Relaxed structures: Im-3m Li(110) on P63/mmc Zr(10-10)

12 cells of Li(110) on 6 of Zr(10-10), with [1-10] along [1-210]; the film is strained by −1.2% and −1.4% in the plane and +0.9% along its normal. The learned potential PET-MAD placed the film on the substrate, for up to three pairs of terminations. DFT then relaxed up to 6 Å on each side of the interface, with the rest of the substrate held and the rest of the film rigid, and the same atoms of each slab alone.

The interface (Li60Zr60), relaxed in r2SCAN+rVV10:
120
Lattice="9.709 0 0 0 10.2802 0 0 0 38.4" pbc="T T F"
Zr 3.22 3.857 7.223
Zr 6.457 3.857 7.223
Zr 9.693 3.857 7.223
Zr 3.22 8.998 7.223
Zr 6.457 8.998 7.223
Zr 9.693 8.998 7.223
Zr 1.605 1.286 8.108
Zr 4.841 1.286 8.108
Zr 8.077 1.286 8.108
Zr 1.605 6.426 8.108
Zr 4.841 6.426 8.108
Zr 8.077 6.426 8.108
Zr 1.611 3.86 9.909
Zr 4.847 3.86 9.909
Zr 8.083 3.86 9.909
Zr 1.611 9 9.909
Zr 4.847 9 9.909
Zr 8.083 9 9.909
Zr 3.229 1.29 10.818
Zr 6.466 1.29 10.818
Zr 9.702 1.29 10.818
Zr 3.229 6.43 10.818
Zr 6.466 6.43 10.818
Zr 9.702 6.43 10.818
Zr 0 3.855 12.675
Zr 3.236 3.855 12.675
Zr 6.473 3.855 12.675
Zr 0 8.995 12.675
Zr 3.236 8.995 12.675
Zr 6.473 8.995 12.675
Zr 1.618 1.285 13.609
Zr 4.854 1.285 13.609
Zr 8.091 1.285 13.609
Zr 1.618 6.425 13.609
Zr 4.854 6.425 13.609
Zr 8.091 6.425 13.609
Zr 1.629 3.857 15.492
Zr 4.852 3.857 15.494
Zr 8.09 3.857 15.49
Zr 1.615 8.997 15.491
Zr 4.865 8.997 15.49
Zr 8.099 8.998 15.495
Zr 0.001 1.306 16.367
Zr 3.237 1.266 16.368
Zr 6.473 1.29 16.364
Zr 0.003 6.41 16.366
Zr 3.239 6.448 16.367
Zr 6.476 6.425 16.364
Zr 3.234 3.859 18.234
Zr 0.024 9 18.24
Zr 6.494 3.859 18.29
Zr 9.706 3.86 18.336
Zr 3.255 9 18.347
Zr 6.468 8.999 18.275
Zr 1.623 1.293 19.046
Zr 4.859 1.31 19.045
Zr 8.095 1.268 19.042
Zr 1.626 6.429 19.045
Zr 4.864 6.412 19.043
Zr 8.099 6.449 19.042
Li 4.751 3.87 21.038
Li 8.187 9.002 21.021
Li 1.82 3.874 21.07
Li 7.969 3.887 21.092
Li 1.417 9.021 21.078
Li 5.07 9.031 21.092
Li 3.237 1.019 21.707
Li 6.483 1.352 21.716
Li 9.707 1.554 21.701
Li 0.027 6.209 21.709
Li 6.484 6.425 21.716
Li 3.259 6.763 21.692
Li 0.417 3.937 23.922
Li 5.472 3.997 23.935
Li 3.002 9.075 23.921
Li 7.715 9.147 23.934
Li 0.624 0.446 24.128
Li 2.903 2.409 24.065
Li 2.854 5.56 24.103
Li 5.301 7.39 24.147
Li 0.569 7.528 24.087
Li 5.256 0.555 24.164
Li 7.834 2.224 24.151
Li 7.873 5.723 24.164
Li 2.943 0.548 26.556
Li 7.798 0.548 26.556
Li 0.516 2.261 26.556
Li 5.37 2.261 26.556
Li 2.943 3.975 26.556
Li 7.798 3.975 26.556
Li 0.516 5.688 26.556
Li 5.37 5.688 26.556
Li 2.943 7.401 26.556
Li 7.798 7.401 26.556
Li 0.516 9.115 26.556
Li 5.37 9.115 26.556
Li 0.513 0.551 28.986
Li 5.368 0.551 28.986
Li 2.94 2.265 28.986
Li 7.795 2.265 28.986
Li 0.513 3.978 28.986
Li 5.368 3.978 28.986
Li 2.94 5.691 28.986
Li 7.795 5.691 28.986
Li 0.513 7.405 28.986
Li 5.368 7.405 28.986
Li 2.94 9.118 28.986
Li 7.795 9.118 28.986
Li 2.932 0.554 31.362
Li 7.787 0.554 31.362
Li 0.505 2.267 31.362
Li 5.359 2.267 31.362
Li 2.932 3.98 31.362
Li 7.787 3.98 31.362
Li 0.505 5.694 31.362
Li 5.359 5.694 31.362
Li 2.932 7.407 31.362
Li 7.787 7.407 31.362
Li 0.505 9.12 31.362
Li 5.359 9.12 31.362

The strained slab of Im-3m Li(110) alone (Li60), relaxed in r2SCAN+rVV10:
60
Lattice="9.709 0 0 0 10.2802 0 0 0 23.04" pbc="T T F"
Li 2.933 0.554 6.648
Li 7.787 0.554 6.648
Li 0.505 2.267 6.648
Li 5.36 2.267 6.648
Li 2.933 3.981 6.648
Li 7.787 3.981 6.648
Li 0.505 5.694 6.648
Li 5.36 5.694 6.648
Li 2.933 7.407 6.648
Li 7.787 7.407 6.648
Li 0.505 9.121 6.648
Li 5.36 9.121 6.648
Li 0.513 0.552 9.068
Li 5.367 0.552 9.068
Li 2.94 2.265 9.068
Li 7.794 2.265 9.068
Li 0.513 3.979 9.068
Li 5.367 3.979 9.068
Li 2.94 5.692 9.068
Li 7.794 5.692 9.068
Li 0.513 7.405 9.068
Li 5.367 7.405 9.068
Li 2.94 9.119 9.068
Li 7.794 9.119 9.068
Li 2.944 0.548 11.517
Li 7.798 0.548 11.517
Li 0.517 2.262 11.517
Li 5.371 2.262 11.517
Li 2.944 3.975 11.517
Li 7.798 3.975 11.517
Li 0.517 5.688 11.517
Li 5.371 5.688 11.517
Li 2.944 7.402 11.517
Li 7.798 7.402 11.517
Li 0.517 9.115 11.517
Li 5.371 9.115 11.517
Li 0.514 0.552 13.947
Li 5.368 0.552 13.947
Li 2.941 2.265 13.947
Li 7.796 2.265 13.947
Li 0.514 3.978 13.947
Li 5.368 3.978 13.947
Li 2.941 5.692 13.947
Li 7.796 5.692 13.947
Li 0.514 7.405 13.947
Li 5.368 7.405 13.947
Li 2.941 9.119 13.947
Li 7.796 9.119 13.947
Li 2.933 0.554 16.323
Li 7.788 0.554 16.323
Li 0.506 2.267 16.323
Li 5.36 2.267 16.323
Li 2.933 3.981 16.323
Li 7.788 3.981 16.323
Li 0.506 5.694 16.323
Li 5.36 5.694 16.323
Li 2.933 7.408 16.323
Li 7.788 7.408 16.323
Li 0.506 9.121 16.323
Li 5.36 9.121 16.323
